Relaxed structures: Fd-3m LiZn(111) on P-6m2 WC(10-11)

4 cells of LiZn(111) on 6 of WC(10-11), with [1-21] along [10-1-2]; the film is strained by +1.8% and +1.4% in the plane and −0.2% along its normal. The learned potential PET-MAD placed the film on the substrate, for up to three pairs of terminations. DFT then relaxed up to 6 Å on each side of the interface, with the rest of the substrate held and the rest of the film rigid, and the same atoms of each slab alone.

The interface (42 C, 32 Li, 42 W and 32 Zn atoms), relaxed in r2SCAN+rVV10:
148
Lattice="0 7.5774 0 -8.7147 0 0 0 0 40.32" pbc="T T F"
C -5.812 2.945 7.164
C -2.908 2.945 7.164
C -0.003 2.945 7.164
C -7.265 6.734 7.164
C -4.36 6.734 7.164
C -1.455 6.734 7.164
W -7.26 1.397 7.45
W -4.355 1.397 7.45
W -1.45 1.397 7.45
W -8.713 5.185 7.45
W -5.808 5.185 7.45
W -2.903 5.185 7.45
C -5.81 0.858 9.007
C -2.905 0.858 9.007
C -0.001 0.858 9.007
C -7.263 4.646 9.007
C -4.358 4.646 9.007
C -1.453 4.646 9.007
W -5.811 3.023 9.299
W -2.906 3.023 9.299
W -0.001 3.023 9.299
W -7.263 6.812 9.299
W -4.358 6.812 9.299
W -1.453 6.812 9.299
C -7.264 2.512 10.902
C -4.359 2.512 10.902
C -1.454 2.512 10.902
C -5.811 6.301 10.902
C -2.906 6.301 10.902
C -0.001 6.301 10.902
W -5.81 0.901 11.206
W -2.905 0.901 11.206
W 0 0.901 11.206
W -7.262 4.69 11.206
W -4.357 4.69 11.206
W -1.452 4.69 11.206
C -7.262 0.393 12.785
C -4.357 0.393 12.785
C -1.452 0.393 12.785
C -5.81 4.182 12.785
C -2.905 4.182 12.785
C 0 4.182 12.785
W -7.262 2.566 13.099
W -4.357 2.566 13.099
W -1.452 2.566 13.099
W -5.81 6.355 13.099
W -2.905 6.355 13.099
W 0 6.355 13.099
C -8.712 2.062 14.681
C -5.815 2.06 14.672
C -2.903 2.058 14.664
C -4.36 5.846 14.664
C -1.448 5.849 14.672
C -7.265 5.85 14.681
W -7.266 0.448 14.979
W -4.36 0.447 14.966
W -1.445 0.448 14.973
W -8.711 4.237 14.979
W -5.817 4.236 14.973
W -2.902 4.236 14.966
C -4.361 3.731 16.53
C -1.445 3.739 16.546
C -5.817 7.528 16.546
C -2.901 7.52 16.53
C -7.266 3.741 16.591
C -8.71 7.53 16.591
W -2.896 2.107 16.847
W -4.367 5.896 16.847
W -5.817 2.117 16.867
W 0.001 2.118 16.892
W -7.263 5.906 16.892
W -1.446 5.906 16.867
C -7.258 1.634 18.438
C -4.329 1.607 18.405
C -1.478 1.625 18.44
C -5.784 5.414 18.44
C -2.934 5.396 18.405
C -0.004 5.422 18.438
W -4.321 3.769 18.635
W -2.941 7.558 18.634
W -5.783 0.027 18.665
W -0.024 0.018 18.748
W -7.239 3.807 18.748
W -1.479 3.815 18.666
Li -2.67 1.959 20.222
Li -4.587 5.75 20.219
Li -6.993 1.628 20.469
Li -0.269 5.417 20.469
Zn -0.323 2.865 20.92
Zn -6.937 6.653 20.92
Zn -4.932 2.979 21.09
Zn -2.328 6.769 21.09
Zn -4.672 0.37 21.45
Zn -2.589 4.159 21.45
Zn -0.273 0.407 21.813
Zn -6.987 4.195 21.813
Li -2.573 1.581 22.738
Li -4.687 5.37 22.736
Li -6.756 1.597 22.838
Li -0.504 5.385 22.837
Li -0.348 2.747 23.54
Li -6.911 6.536 23.54
Li -4.664 2.816 23.622
Li -2.596 6.604 23.622
Zn -4.737 0.239 24.467
Zn -0.365 0.227 24.468
Zn -6.895 4.016 24.468
Zn -2.523 4.028 24.468
Zn -6.898 1.52 25.357
Zn -2.541 1.52 25.357
Zn -4.719 5.308 25.357
Zn -0.362 5.308 25.357
Li -4.719 2.783 26.232
Li -0.362 2.783 26.232
Li -6.898 6.571 26.232
Li -2.541 6.571 26.232
Li -4.719 0.257 27.107
Li -0.362 0.257 27.107
Li -6.898 4.046 27.107
Li -2.541 4.046 27.107
Zn -6.898 1.52 27.981
Zn -2.541 1.52 27.981
Zn -4.719 5.308 27.981
Zn -0.362 5.308 27.981
Zn -4.72 2.784 28.886
Zn -0.363 2.784 28.886
Zn -6.899 6.573 28.886
Zn -2.541 6.573 28.886
Li -4.719 0.261 29.58
Li -0.361 0.261 29.58
Li -6.897 4.049 29.58
Li -2.54 4.049 29.58
Li -6.898 1.526 30.599
Li -2.54 1.526 30.599
Li -4.719 5.314 30.599
Li -0.362 5.314 30.599
Zn -4.721 2.79 31.607
Zn -0.364 2.79 31.607
Zn -6.9 6.578 31.607
Zn -2.543 6.578 31.607
Zn -4.723 0.267 32.061
Zn -0.365 0.267 32.061
Zn -6.901 4.055 32.061
Zn -2.544 4.055 32.061
Li -6.9 1.528 33.245
Li -2.542 1.528 33.245
Li -4.721 5.317 33.245
Li -0.363 5.317 33.245

The strained slab of Fd-3m LiZn(111) alone (32 Li and 32 Zn atoms), relaxed in r2SCAN+rVV10:
64
Lattice="0 7.5774 0 -8.7147 0 0 0 0 26.88" pbc="T T F"
Li -6.9 1.471 6.837
Li -2.542 1.471 6.837
Li -4.721 5.26 6.837
Li -0.363 5.26 6.837
Zn -4.721 2.718 7.992
Zn -0.363 2.718 7.992
Zn -6.899 6.506 7.992
Zn -2.542 6.506 7.992
Zn -4.72 0.203 8.505
Zn -0.363 0.203 8.505
Zn -6.899 3.992 8.505
Zn -2.542 3.992 8.505
Li -6.898 1.481 9.513
Li -2.541 1.481 9.513
Li -4.72 5.27 9.513
Li -0.362 5.27 9.513
Li -4.718 2.733 10.495
Li -0.361 2.733 10.495
Li -6.897 6.521 10.495
Li -2.539 6.521 10.495
Zn -4.718 0.202 11.21
Zn -0.361 0.202 11.21
Zn -6.897 3.991 11.21
Zn -2.539 3.991 11.21
Zn -6.896 1.498 12.127
Zn -2.539 1.498 12.127
Zn -4.717 5.287 12.127
Zn -0.36 5.287 12.127
Li -4.717 2.761 13.002
Li -0.36 2.761 13.002
Li -6.896 6.55 13.002
Li -2.538 6.55 13.002
Li -4.717 0.235 13.877
Li -0.36 0.235 13.877
Li -6.896 4.024 13.877
Li -2.539 4.024 13.877
Zn -6.896 1.498 14.752
Zn -2.539 1.498 14.752
Zn -4.717 5.287 14.752
Zn -0.36 5.287 14.752
Zn -4.718 2.762 15.657
Zn -0.361 2.762 15.657
Zn -6.897 6.551 15.657
Zn -2.539 6.551 15.657
Li -4.716 0.239 16.351
Li -0.359 0.239 16.351
Li -6.895 4.027 16.351
Li -2.538 4.027 16.351
Li -6.896 1.504 17.37
Li -2.538 1.504 17.37
Li -4.717 5.292 17.37
Li -0.359 5.292 17.37
Zn -4.719 2.768 18.378
Zn -0.362 2.768 18.378
Zn -6.898 6.556 18.378
Zn -2.541 6.556 18.378
Zn -4.72 0.245 18.832
Zn -0.363 0.245 18.832
Zn -6.899 4.034 18.832
Zn -2.542 4.034 18.832
Li -6.897 1.506 20.016
Li -2.54 1.506 20.016
Li -4.719 5.295 20.016
Li -0.361 5.295 20.016
